Relaxed structures: amorphous Zr90Ba10 oxynitride with 40% N

A learned potential made each cell by melting and quenching, and DFT then relaxed it at 0 K.

A cell of the glass, with its volume free (Ba4N24O36Zr34), relaxed in r2SCAN+rVV10:
98
Lattice="11.1188 0 0 0 11.1188 0 0 0 11.1188" pbc="T T T"
N 5.994 3.56 0.25
Zr 10.046 4.2 0.421
Zr 6.024 7.874 0.493
Ba 9.255 10.434 0.566
N 7.479 6.263 0.669
Ba 2.693 10.007 0.678
O 6.588 0.678 0.756
O 8.876 2.455 1.042
Zr 1.217 2.046 1.14
Zr 4.649 2.236 1.111
N 2.873 3.367 1.163
Zr 0.714 7.05 1.196
O 9.983 8.096 1.202
O 4.903 8.998 1.874
O 7.437 8.756 2
Zr 6.493 4.849 2.058
N 10.292 5.639 2.085
N 4.883 6.138 2.104
O 11.045 3.146 2.196
N 1.8 0.513 2.546
Zr 6.325 10.455 2.468
O 4.847 0.798 2.747
Zr 3.295 4.724 2.666
N 1.885 6.211 2.671
O 1.138 8.788 2.658
O 10.106 0.342 2.802
Zr 8.943 7.166 2.842
O 4.983 3.42 2.92
Zr 9.232 2.186 3.106
N 7.533 3.453 3.364
Zr 5.605 7.509 3.516
O 7.532 0.669 3.593
N 7.215 6.215 3.578
Zr 0.422 10.476 3.676
Zr 0.173 4.934 3.819
Zr 3.192 0.525 4.058
O 9.547 8.812 4.072
Zr 6.176 2.115 4.227
O 2.102 3.852 4.184
Zr 2.26 7.762 4.225
N 6.207 9.494 4.377
N 10.037 3.289 4.722
N 9.65 6.066 4.693
Zr 8.045 4.73 4.94
N 3.114 9.804 4.852
N 4.245 7.294 5.028
O 1.044 6.518 5.124
O 4.353 1.794 5.246
N 1.509 1.001 5.333
Zr 8.149 9.951 5.281
O 0.707 9.188 5.462
N 9.357 0.38 5.832
Zr 10.432 7.626 5.755
Zr 2.593 2.948 5.981
Zr 4.956 9.388 6.047
Zr 10.776 1.864 6.105
N 7.068 2.481 6.085
O 4.109 4.275 6.097
O 6.751 5.39 6.276
O 8.658 8.346 6.598
Zr 1.866 10.415 6.749
Zr 4.843 6.091 6.79
O 1.001 3.371 7.043
N 6.921 10.332 7.029
Zr 5.437 3.071 7.314
O 3.837 10.678 7.305
Zr 7.946 1.085 7.445
O 11.001 6.899 7.515
N 5.409 8.01 7.593
O 9.672 2.286 7.779
O 0.711 0.521 7.902
O 3.642 2.191 7.921
Ba 9.802 4.785 7.983
O 3.186 6.375 8.016
Zr 7.283 8.535 8.164
O 1.976 8.938 8.218
N 5.387 4.682 8.473
N 6.28 1.642 8.801
O 7.932 6.552 8.932
Zr 4.541 0.53 9.013
Zr 0.537 7.757 9.165
Zr 3.656 7.939 9.187
Zr 10.851 1.413 9.41
Ba 2.702 4.292 9.532
O 8.855 0.839 9.628
O 10.034 8.783 9.612
Zr 6.597 5.173 9.94
O 4.521 9.71 9.88
O 8.399 3.96 10.063
O 5.07 6.768 10.264
O 7.334 8.769 10.274
N 10.7 6.086 10.409
N 0.298 3.099 10.48
Zr 7.44 2.109 10.644
Zr 8.999 7.245 10.618
O 3.69 1.191 10.732
N 2.043 7.601 10.688
O 0.502 0.437 11.018

A cell of the glass, with its volume free (Ba4N24O36Zr34), relaxed in r2SCAN+rVV10:
98
Lattice="11.0851 0 0 0 11.0851 0 0 0 11.0851" pbc="T T T"
O 4.735 11.037 0.237
N 1.867 4.98 0.522
N 7.337 5.068 0.529
N 6.276 8.338 0.463
O 5.746 2.241 0.634
N 2.244 1.905 0.907
N 10.228 5.427 0.943
O 9.476 2.984 1.252
Zr 0.609 3.277 1.266
N 4.413 5.512 1.38
N 7.535 0.209 1.458
Zr 8.001 9.22 1.525
Zr 10.817 7.382 1.611
Zr 5.882 4.028 1.657
O 10.145 9.514 1.759
Zr 5.591 7.165 2.132
Zr 5.547 0.713 2.193
Zr 8.708 5.099 2.439
O 1.575 10.239 2.354
Zr 8.722 1.615 2.526
Zr 2.514 5.546 2.5
Zr 2.448 1.036 2.767
N 0.024 1.385 2.765
N 9.11 7.119 2.752
N 1.413 7.25 2.817
O 4.359 2.276 2.933
N 7.328 3.009 2.945
N 4.069 10.542 3.046
N 1.082 4.07 3.071
N 6.628 5.677 3.183
N 6.877 8.695 3.231
Zr 10.864 10.437 3.412
N 4.303 7.521 3.644
Zr 2.569 8.849 3.594
O 6.498 0.283 4.068
O 9.476 4.254 4.186
O 3.549 4.82 4.281
Zr 0.17 2.795 4.418
Zr 5.359 9.57 4.381
Zr 8.362 7.751 4.505
N 9.355 9.62 4.636
N 9.154 1.583 4.725
N 2.163 1.878 4.733
O 0.976 9.509 4.826
Zr 3.96 2.963 4.862
Zr 5.39 5.869 4.891
Zr 7.868 3.248 5.071
O 5.846 3.818 5.37
O 3.596 9.211 5.453
Zr 8.067 11.026 5.464
N 7.047 6.709 5.98
N 9.938 7.272 6.181
O 6.445 9.714 6.216
Ba 1.855 5.781 6.321
O 0.46 3.147 6.501
Zr 10.754 9.151 6.518
O 4.403 6.501 6.596
O 7.071 1.41 6.728
O 3.916 0.655 6.774
O 3.405 3.453 6.772
O 8.399 4.177 6.835
O 1.078 0.086 6.998
Zr 2.038 1.976 7.055
Zr 2.747 10.007 7.113
O 1.61 8.279 7.209
O 9.13 10.423 7.184
Zr 8.658 6.18 7.265
Zr 5.748 7.661 7.521
Zr 5.712 0.159 7.615
Ba 9.683 1.918 7.941
Ba 5.796 3.845 8.08
O 4.633 9.335 8.13
O 7.741 7.762 8.405
O 10.804 9.116 8.703
O 1.942 6.093 8.994
O 5.353 1.431 9.118
O 2.297 1.767 9.054
Zr 8.856 9.596 9.161
O 2.506 9.993 9.248
O 6.753 10.311 9.231
O 9.071 5.617 9.322
N 5.501 6.579 9.296
Zr 1.64 8.162 9.335
O 7.769 2.683 9.636
O 4.157 3.843 10.045
N 9.079 0.25 10.102
O 10.869 3.496 10.104
Zr 0.416 5.454 10.295
Zr 7.294 6.867 10.334
Zr 4.68 9.21 10.338
Zr 7.12 0.89 10.46
Zr 3.726 1.95 10.452
Zr 3.669 5.801 10.504
Zr 8.858 4.017 10.612
O 0.363 7.541 10.746
N 3.268 7.873 10.757
Ba 0.602 11.081 10.822
O 8.774 8.312 10.854

A cell of the glass, with its volume free (Ba4N24O36Zr34), relaxed in r2SCAN+rVV10:
98
Lattice="11.0545 0 0 0 11.0545 0 0 0 11.0545" pbc="T T T"
Zr 3.344 2.411 0.055
Zr 0.231 2.365 0.19
O 5.346 7.414 0.174
Zr 7.16 8.612 0.192
N 1.885 0.979 0.334
O 10.746 9.884 0.468
N 5.508 10.043 0.515
N 9.71 1.283 0.941
N 7.696 4.162 0.929
Zr 6.309 5.634 0.892
O 1.988 3.547 1.04
O 8.238 10.073 0.974
O 2.231 9.627 1.204
O 7.015 1.735 1.26
Zr 1.56 5.598 1.266
Zr 4.084 8.737 1.286
N 10.33 3.911 1.62
O 7.589 7.185 1.753
N 4.114 1.745 1.877
Zr 5.725 0.423 1.988
O 2.86 7.1 2.016
O 4.856 4.922 2.135
Zr 8.668 2.652 2.218
Zr 2.411 0.363 2.315
O 0.015 6.47 2.323
Zr 9.844 10.663 2.277
O 3.909 10.187 2.945
N 5.363 7.972 2.968
Zr 3.731 3.339 3.173
O 2.22 4.906 3.198
N 0.661 10.892 3.247
Zr 10.269 5.032 3.497
Zr 4.112 6.404 3.526
O 8.729 9.404 3.563
Ba 1.019 8.246 3.711
N 9.248 1.087 3.776
O 8.424 4.014 3.815
Zr 7.437 7.616 3.757
N 6.089 0.169 4.029
N 2.387 2.144 4.237
O 5.446 3.05 4.291
O 9.118 6.595 4.416
O 0.004 3.411 4.505
Zr 0.346 1.378 4.564
Zr 4.929 9.339 4.636
O 6.207 5.944 4.677
Zr 7.909 10.888 4.828
O 3.738 4.853 5.066
O 0.499 5.816 5.159
N 3.685 7.686 5.227
Zr 6.991 4.113 5.327
Zr 1.779 4.233 5.347
N 6.831 8.839 5.394
Zr 5.111 1.457 5.588
O 6.998 1.933 6.092
O 10.922 8.48 6.055
Zr 9.938 6.513 6.323
O 4.503 10.564 6.277
N 0.502 0.628 6.488
Zr 4.742 6.252 6.482
O 8.607 4.9 6.627
O 8.487 10.56 6.858
N 3.83 2.196 7.079
N 5.937 4.573 7.141
Zr 10.43 10.072 7.101
O 1.063 3.587 7.152
Ba 2.422 8.77 7.32
Zr 7.233 8.741 7.443
Ba 9.431 2.557 7.645
Zr 1.98 1.671 7.747
N 8.663 7.424 7.691
N 3.29 5.633 7.885
O 0.114 6.399 8.039
N 5.718 7.406 8.036
Zr 4.462 3.725 8.386
Zr 7.264 5.694 8.506
O 2.489 0.009 8.782
Zr 1.391 5.011 8.998
N 10.903 9.411 8.97
Ba 5.167 10.935 8.992
O 2.426 3.095 9.28
O 8.271 4.064 9.365
Zr 10.037 7.559 9.413
O 10.858 1.071 9.548
O 7.814 9.477 9.461
O 7.904 1.28 9.556
Zr 4.129 6.698 9.662
N 5.034 2.287 9.887
O 10.855 3.83 9.856
O 3.122 8.596 9.948
N 5.691 5.03 9.959
N 8.263 6.687 10.315
Zr 9.277 10.985 10.304
Zr 1.462 10.149 10.419
Zr 6.935 2.813 10.469
N 2.608 5.668 10.506
O 0.027 6.294 10.668
Zr 9.39 4.957 10.969

A cell of the glass, with its volume free (Ba3N24O37Zr35), relaxed in r2SCAN+rVV10:
99
Lattice="10.9994 0 0 0 10.9994 0 0 0 10.9994" pbc="T T T"
N 0.642 6.877 0.234
O 4.727 3.204 0.295
O 9.007 3.933 0.44
O 7.985 7.925 0.521
O 2.068 2.245 0.577
N 5.907 5.84 0.653
N 10.863 9.628 0.72
Zr 8.049 5.814 0.896
O 4.22 0.319 1.339
O 6.784 2.192 1.286
Ba 0.654 4.487 1.34
N 3.13 8.536 1.44
O 6.35 9.617 1.44
N 9.398 0.99 1.559
Zr 4.067 6.649 1.736
Zr 1.189 7.997 1.854
Zr 5.689 3.859 2.028
Zr 7.399 0.309 2.297
Zr 8.682 2.891 2.269
N 9.194 6.772 2.374
Zr 2.977 1.519 2.487
Zr 10.51 10.522 2.552
N 7.506 4.623 2.68
Zr 7.545 8.197 2.673
Zr 4.519 9.66 2.698
O 1.944 6.396 2.919
N 5.489 7.701 2.989
O 4.455 5.236 3.224
O 1.968 3.233 3.271
N 1.035 0.706 3.403
N 4.615 2.597 3.384
N 8.723 9.77 3.366
N 0.497 8.874 3.74
N 7.531 1.823 3.78
N 9.929 3.56 3.816
O 6.132 10.559 3.802
N 3.624 0.134 3.981
Zr 8.936 5.593 4.073
O 3.338 8.384 4.409
Zr 3.404 3.92 4.523
Zr 0.456 2.319 4.651
O 7.815 7.404 4.669
Zr 1.961 10.235 4.716
Zr 5.481 1.24 4.767
Zr 4.867 6.975 4.818
Zr 1.592 7.07 5.007
Zr 9.657 8.544 4.988
N 10.581 6.583 5.148
Zr 8.451 2.92 5.431
O 3.181 5.797 5.517
O 1.491 3.676 5.714
O 5.763 5.454 6.013
N 8.43 4.961 6.125
O 1.609 0.627 6.244
N 9.983 1.823 6.16
O 1.591 8.717 6.208
O 6.707 2.202 6.266
N 4.037 2.844 6.265
O 5.576 8.141 6.348
O 10.044 9.875 6.419
O 4.967 0.01 6.689
Zr 10.171 5.969 7.143
Zr 7.076 6.749 7.06
O 8.886 7.563 7.137
O 1.307 6.116 7.3
Ba 7.795 0.057 7.399
Zr 3.341 1.098 7.359
Zr 5.756 3.747 7.409
Zr 2.405 4.412 7.4
Zr 0.637 9.683 7.712
Zr 10.865 2.173 7.999
Zr 4.689 9.111 7.999
N 10.167 4.083 8.153
O 2.808 10.151 8.156
O 1.927 2.531 8.259
N 4.163 4.565 8.552
O 6.829 5.27 8.557
N 0.283 8.03 8.806
N 6.22 7.866 8.917
N 6.776 2.657 9.004
O 3.592 7.608 9.017
O 0.217 0.24 9.053
O 3.991 1.601 9.318
O 9.372 1.922 9.418
Zr 8.558 3.942 9.377
O 5.498 10.438 9.394
O 1.602 4.648 9.489
Zr 1.812 6.668 9.537
O 8.819 9.574 9.561
Zr 5.129 6.117 9.689
O 9.031 6.05 9.975
Zr 3.069 3.287 10.146
Zr 5.864 1.565 10.385
Zr 10.014 7.889 10.424
Zr 6.921 9.252 10.398
Zr 9.625 0.23 10.585
Ba 2.463 10.579 10.632
O 7.511 0.257 10.854
O 3.334 5.772 10.992

A cell of the glass, with its volume free (Ba4N24O36Zr34), relaxed in r2SCAN+rVV10:
98
Lattice="11.1248 0 0 0 11.1248 0 0 0 11.1248" pbc="T T T"
Zr 2.22 5.679 0.003
N 9.048 3.674 0.05
O 0.605 7.005 0.349
Zr 9.273 10.64 0.264
Zr 1.115 8.963 0.446
N 5.237 9.551 0.401
O 10.503 1.174 0.481
O 2.189 1.828 0.526
Zr 3.979 2.801 0.722
Zr 7.329 2.799 0.712
O 5.759 4.14 0.743
O 6.193 6.963 0.728
O 7.799 0.833 0.76
Zr 4.227 7.899 1.33
O 0.512 3.961 1.433
O 9.309 6.011 1.428
N 8.166 9.081 1.376
O 10.774 9.8 1.535
N 3.315 5.845 1.727
N 2.481 8.813 1.932
Zr 9.737 4.082 2.158
Zr 7.69 6.984 2.15
O 7.756 3.501 2.539
Ba 6.375 10.645 2.735
N 4.096 2.814 2.866
Ba 1.331 1.757 3.055
Zr 4.422 4.873 3.22
Zr 9.627 9.279 3.18
Ba 1.167 6.465 3.322
O 4.853 8.421 3.34
N 6.287 5.937 3.365
O 10.105 2.757 3.669
Zr 2.922 9.588 3.823
O 1.105 10.488 3.911
O 9.633 5.382 4.021
N 8.108 7.956 3.992
N 9.282 10.896 4.183
O 6.743 1.748 4.267
Zr 7.202 4.277 4.539
O 3.122 5.543 4.613
N 4.005 0.037 4.669
Zr 4.83 2.014 4.711
O 10.697 8.42 4.766
Zr 6.051 7.538 4.89
O 2.339 8.177 5.04
Zr 8.523 1.369 5.233
O 1.231 3.185 5.198
N 5.282 4.04 5.206
Zr 10.431 3.927 5.369
Zr 9.294 7.078 5.476
Zr 0.003 10.661 5.594
O 6.187 9.443 5.723
O 7.536 6.021 5.809
N 8.497 3.393 5.9
O 10.44 1.373 6.171
O 11.11 6.001 6.156
Zr 3.874 5.168 6.431
N 1.773 0.296 6.524
N 5.158 6.843 6.685
O 4.732 1.687 6.832
Zr 1.414 8.003 6.781
Zr 3.838 10.937 6.792
O 7.818 0.516 6.951
Zr 1.325 2.24 7.016
O 8.473 8.18 7.186
O 10.918 3.648 7.405
N 11.107 9.506 7.371
Zr 7.089 9.871 7.419
N 2.675 3.732 7.607
N 2.562 6.486 7.616
Zr 6.909 5.879 7.843
N 2.758 9.235 7.766
Zr 0.94 5.218 7.992
Ba 8.822 2.546 8.441
Zr 4.167 7.8 8.387
N 5.344 9.939 8.528
N 5.62 4.421 8.554
O 3.164 0.832 8.679
Zr 4.259 2.803 8.688
O 11.038 6.938 8.72
Zr 1.329 10.676 8.68
O 8.659 5.23 8.775
Zr 9.826 8.552 8.781
O 0.535 1.544 8.986
N 6.174 7.15 9.244
O 8.229 9.939 9.534
O 0.514 4.619 9.949
O 10.89 9.843 10.039
Zr 4.368 10.87 10.153
N 3.449 4.133 10.347
O 8.846 7.487 10.284
Zr 5.192 5.514 10.433
Zr 9.768 5.7 10.426
N 3.601 7.047 10.408
O 2.387 10.113 10.418
N 5.126 1.678 10.559
Zr 6.866 8.606 10.607
Zr 0.517 2.542 10.853

A cell of the glass, with its volume free (Ba4N24O36Zr34), relaxed in r2SCAN+rVV10:
98
Lattice="11.0648 0 0 0 11.0648 0 0 0 11.0648" pbc="T T T"
N 8.195 1.096 0.022
Zr 6.73 5.406 0.142
O 0.164 0.392 0.16
Zr 3.855 0.751 0.209
Zr 3.497 4.288 0.241
Zr 3.05 7.533 0.317
N 9.357 9.315 0.342
N 7.966 3.735 0.632
N 1.12 8.347 0.715
N 4.914 6.164 0.849
N 8.286 6.543 0.894
Zr 9.732 4.782 1.222
Zr 9.449 0.043 1.301
O 5.069 2.301 1.448
O 4.87 10.627 1.446
Zr 0.986 2.287 1.464
Zr 9.963 7.802 1.609
Zr 7.104 2.02 1.661
Ba 6.61 8.713 1.727
N 2.55 3.62 2.098
O 2.467 0.791 2.319
O 3.684 8.376 2.275
O 2.476 6.245 2.401
O 7.782 0.154 2.465
N 11.005 3.69 2.511
O 10.615 1.152 2.721
O 11.001 6.375 2.679
Zr 4.518 6.247 2.925
O 10.962 9.475 2.881
Zr 1.589 8.107 2.966
Zr 3.906 10.39 3.245
Zr 3.942 2.72 3.291
O 5.311 4.353 3.299
O 8.904 5.002 3.348
O 8.914 7.881 3.345
O 7.732 2.797 3.446
Zr 1.418 4.835 3.535
O 6.307 6.871 3.636
Zr 0.818 11.035 3.996
Zr 9.84 3.081 4.202
Zr 7.123 4.762 4.28
N 2.279 9.562 4.295
O 5.489 9.649 4.297
Zr 9.874 6.522 4.59
N 4.087 1.043 4.667
O 1.135 7.006 4.732
Ba 8.472 10.005 4.692
N 2.962 3.795 4.851
O 10.977 4.663 4.988
N 4.059 6.684 4.95
N 0.905 1.733 5.143
O 9.211 1.448 5.423
O 7.775 6.352 5.594
Zr 5.884 7.723 5.67
O 8.617 3.956 5.808
O 10.843 10.428 5.755
O 6.142 3.985 5.963
O 9.875 7.869 6.034
Zr 2.713 2.06 6.135
Zr 2.641 7.689 6.062
Zr 5.073 10.76 6.135
Zr 4.249 4.925 6.157
O 6.779 9.479 6.562
N 4.172 8.954 6.733
Zr 10.797 1.13 6.827
Zr 7.851 2.321 6.777
O 6.203 1.167 7.171
N 5.641 6.325 7.182
Zr 10.882 8.987 7.283
O 3.494 0.443 7.361
O 3.043 6.025 7.402
O 3.863 3.285 7.474
Zr 7.5 5.366 7.502
O 1.158 2.405 7.775
N 1.642 8.359 7.879
N 9.211 1.523 8.153
O 9.349 5.737 8.314
Zr 3.113 9.649 8.439
O 0.495 10.888 8.379
N 7.258 3.453 8.503
Ba 0.832 5.134 8.595
Zr 5.325 2.597 8.661
Zr 4.642 6.474 9.039
N 9.844 8.736 8.967
Ba 7.467 10.356 9.083
N 6.938 6.488 9.446
Zr 1.07 1.567 9.631
Zr 8.995 7.025 9.817
N 4.122 8.346 9.779
O 5.229 0.974 9.85
O 5.077 4.24 9.943
Zr 8.848 2.631 9.954
O 2.427 10.779 10.158
N 2.753 5.811 10.281
Zr 0.264 9.573 10.35
N 2.607 2.413 10.7
N 10.815 3.013 10.715
O 10.521 6.128 10.909
